Relaxed structures: P4/mmm MnPt(110) on I4/mcm Cr5B3(001)

2 cells of MnPt(110) on 1 of Cr5B3(001), with [1-1-1] along [100]; the film is strained by +4.7% and −4.4% in the plane and −0.2% along its normal. The learned potential PET-MAD placed the film on the substrate, for up to three pairs of terminations. DFT then relaxed up to 6 Å on each side of the interface, with the rest of the substrate held and the rest of the film rigid, and the same atoms of each slab alone.

The strained slab of P4/mmm MnPt(110) alone (12 Mn and 12 Pt atoms), relaxed in r2SCAN+rVV10:
24
Lattice="5.4044 0 0 0 5.4044 0 0 0 23.04" pbc="T T F"
Mn 5.403 2.702 6.469
Mn 2.7 5.404 6.469
Pt 2.7 2.701 6.622
Pt 5.402 5.404 6.622
Mn 1.349 1.351 8.514
Pt 4.051 1.351 8.546
Pt 1.349 4.053 8.546
Mn 4.051 4.053 8.514
Pt 2.7 2.702 10.526
Mn 5.402 2.702 10.527
Mn 2.7 5.404 10.527
Pt 5.402 5.404 10.526
Mn 1.349 1.351 12.517
Pt 4.051 1.351 12.517
Pt 1.349 4.053 12.517
Mn 4.051 4.053 12.517
Mn 2.7 0 14.511
Pt 5.402 0 14.511
Pt 2.7 2.702 14.511
Mn 5.402 2.702 14.511
Mn 1.349 1.351 16.505
Pt 4.051 1.351 16.505
Pt 1.349 4.053 16.505
Mn 4.051 4.053 16.505

The interface (18 B, 30 Cr, 12 Mn and 12 Pt atoms), relaxed in r2SCAN+rVV10:
72
Lattice="5.4044 0 0 0 5.4044 0 0 0 38.4" pbc="T T F"
Cr 4.473 3.633 6.75
Cr 1.768 4.48 6.749
Cr 3.63 0.932 6.751
Cr 0.933 1.769 6.75
Cr 0.002 0.001 8.025
Cr 2.704 2.705 8.025
B 2.075 0.63 8.107
B 4.777 2.074 8.103
B 0.629 3.33 8.103
B 3.332 4.778 8.104
Cr 3.632 0.93 9.57
Cr 0.93 1.774 9.569
Cr 4.476 3.632 9.569
Cr 1.774 4.475 9.569
B 0.002 0 10.583
B 2.703 2.703 10.584
Cr 1.776 0.926 11.594
Cr 4.478 1.776 11.594
Cr 0.926 3.629 11.594
Cr 3.629 4.478 11.594
Cr 0 0 13.034
B 3.34 0.638 13.034
B 0.638 2.064 13.034
Cr 2.702 2.702 13.034
B 4.766 3.34 13.034
B 2.064 4.766 13.034
Cr 1.776 0.926 14.473
Cr 4.478 1.776 14.473
Cr 0.926 3.629 14.473
Cr 3.629 4.478 14.473
B 5.397 0.008 15.496
B 2.694 2.71 15.496
Cr 3.614 0.94 16.51
Cr 0.899 1.803 16.508
Cr 4.472 3.635 16.511
Cr 1.762 4.493 16.51
B 2.038 0.665 17.949
Cr 5.383 0.021 17.988
B 4.747 2.088 17.975
Cr 2.682 2.723 17.988
B 0.614 3.36 17.975
B 3.324 4.783 17.951
Cr 3.589 0.939 19.337
Cr 1.764 4.518 19.337
Cr 0.907 1.796 19.372
Cr 4.443 3.664 19.372
B 5.36 0.045 20.326
B 2.658 2.747 20.326
Mn 1.505 1.198 21.726
Pt 4.195 1.714 21.663
Pt 0.988 3.911 21.663
Mn 3.674 4.433 21.683
Pt 5.281 0.122 23.696
Pt 2.579 2.824 23.696
Mn 2.584 0.118 23.785
Mn 5.28 2.826 23.785
Mn 1.221 1.481 25.713
Pt 3.927 1.478 25.712
Pt 1.223 4.178 25.712
Mn 3.927 4.179 25.718
Mn 2.574 0.127 27.706
Pt 5.277 0.127 27.706
Pt 2.574 2.829 27.706
Mn 5.277 2.829 27.706
Mn 1.223 1.478 29.7
Pt 3.926 1.478 29.7
Pt 1.223 4.18 29.7
Mn 3.926 4.18 29.7
Mn 2.574 0.127 31.694
Pt 5.277 0.127 31.694
Pt 2.574 2.829 31.694
Mn 5.277 2.829 31.694

The interface (18 B, 30 Cr, 12 Mn and 12 Pt atoms), relaxed in r2SCAN+rVV10:
72
Lattice="5.4044 0 0 0 5.4044 0 0 0 40.32" pbc="T T F"
B 2.702 2.704 7.393
Cr 1.785 0.976 8.105
Cr 4.425 1.786 8.107
Cr 0.975 3.618 8.106
Cr 3.619 4.428 8.105
Cr 0.001 0.001 9.422
B 3.332 0.624 9.474
B 0.626 2.072 9.472
B 4.779 3.333 9.472
B 2.072 4.778 9.473
Cr 2.702 2.703 9.554
Cr 1.77 0.922 10.943
Cr 4.483 1.77 10.943
Cr 0.921 3.636 10.943
Cr 3.636 4.483 10.944
B 0.001 0.001 11.969
B 2.703 2.702 11.954
Cr 3.629 0.926 12.974
Cr 0.926 1.776 12.974
Cr 4.478 3.629 12.974
Cr 1.776 4.478 12.974
Cr 0 0 14.413
B 2.064 0.638 14.413
B 4.766 2.064 14.413
Cr 2.702 2.702 14.413
B 0.638 3.34 14.413
B 3.34 4.766 14.413
Cr 3.629 0.926 15.852
Cr 0.926 1.776 15.852
Cr 4.478 3.629 15.852
Cr 1.776 4.478 15.852
B 0.001 0.001 16.863
B 2.708 2.702 16.874
Cr 1.791 0.925 17.916
Cr 4.484 1.781 17.909
Cr 0.933 3.633 17.912
Cr 3.631 4.481 17.915
Cr 0.013 0.006 19.267
Cr 2.714 2.705 19.275
B 3.347 0.626 19.397
B 0.627 2.086 19.38
B 4.783 3.341 19.38
B 2.095 4.771 19.403
Cr 1.702 0.945 20.8
Cr 4.444 1.77 20.84
Cr 0.964 3.659 20.816
Cr 3.745 4.467 20.875
B 2.665 2.712 21.468
Mn 0.199 1.191 23.043
Pt 2.922 1.352 23.086
Pt 5.254 3.934 23.07
Mn 2.542 4.108 23.149
Pt 1.37 2.628 25.101
Mn 4.084 2.653 25.116
Mn 1.354 5.34 25.109
Pt 4.057 5.354 25.128
Mn 0.013 1.293 27.107
Pt 2.715 1.303 27.113
Pt 0.026 3.994 27.101
Mn 2.726 4 27.101
Pt 1.372 2.647 29.098
Mn 4.074 2.647 29.098
Mn 1.372 5.35 29.098
Pt 4.074 5.35 29.098
Mn 0.021 1.296 31.092
Pt 2.723 1.296 31.092
Pt 0.021 3.999 31.092
Mn 2.723 3.999 31.092
Pt 1.372 2.647 33.086
Mn 4.074 2.647 33.086
Mn 1.372 5.35 33.086
Pt 4.074 5.35 33.086
